Crystal record: InScAu2Si2 (P-6m2)

This crystal was built from MgScAu2Si2 (P-6m2; itself a constructed crystal) by replacing Mg by In.

How was it computed?
Our DFT code relaxed the cell in r2SCAN, with our DFT code's soft PAW datasets, plane waves to 500 eV, Gaussian smearing of 0.1 eV. That geometry also served for RPA@r2SCAN (VASP). A copy was also relaxed with the hybrid HSE06 (our DFT code) and PBEsol (our DFT code).

Computing times, on virtual CPUs of a shared AMD EPYC server
Method | k-points | One run
r2SCAN (our DFT code) | 10×10×5 | 44 s on 1 CPU
PBEsol (our DFT code) | 10×10×5 | 20 s on 1 CPU
SCAN (GPAW) | 10×10×5 | not given
OFR2 (VASP) | 10×10×5 | not given
HSE06 (our DFT code) | 8×8×4 | 40 s on 4 CPUs
RPA@r2SCAN (VASP) | n/a | not given
One run is the wall time to compute the 6-atom cell from scratch, at fixed geometry with those k-points, plus any analysis of its bands, orbitals and charges, which differs between methods. The RPA's time for a cell covers about twenty starts of its program, on the primitive cell and several k-meshes, which count as one run.

The RPA's numerical error is about 5 meV per atom in a crystal with a clear gap and 15 in one without, or at times three times that, so it doesn't resolve smaller differences. HSE06 tends to make a metal's bands too wide and its moments too large, so a GGA is often nearer to measurement. The density of states is a broadened average over interpolated bands, and can be 20% or more from the value at the Fermi level itself.

Where are the atoms?
The crystal is hexagonal (P-6m2). Its primitive cell in extended XYZ format, in Å:
6
Lattice="4.2122 0 0 -2.1061 3.6479 0 0 0 7.153" pbc="T T T"
In 0 0 3.576
Si 2.106 1.216 1.291
Si 2.106 1.216 5.862
Sc 0 0 0
Au 0 2.432 2.005
Au 0 2.432 5.148

What does the calculation predict?
Property | r2SCAN | HSE06 | PBEsol | RPA@r2SCAN
Formation energy (eV/atom) | −0.434 | −0.425 | −0.468 | −0.350
Volume per atom (Å³) | 18.32 | 18.22 | 17.91 | n/a
Bulk modulus (GPa) | n/a | 105 | 108 | n/a
Density of states at E_F (states/eV per atom) | 0.32 | 0.23 | 0.38 | n/a
Shear modulus (GPa) | n/a | 53 | 49 | n/a
Debye temperature from elasticity (K) | n/a | 301 | 291 | n/a
Highest phonon at Γ (cm⁻¹) | 315 | 315 | 322 | n/a

It has no band gap in r2SCAN. It has none in HSE06 either.

What is known of its stability?
At 0 K, r2SCAN finds no imaginary vibration at the zone centre.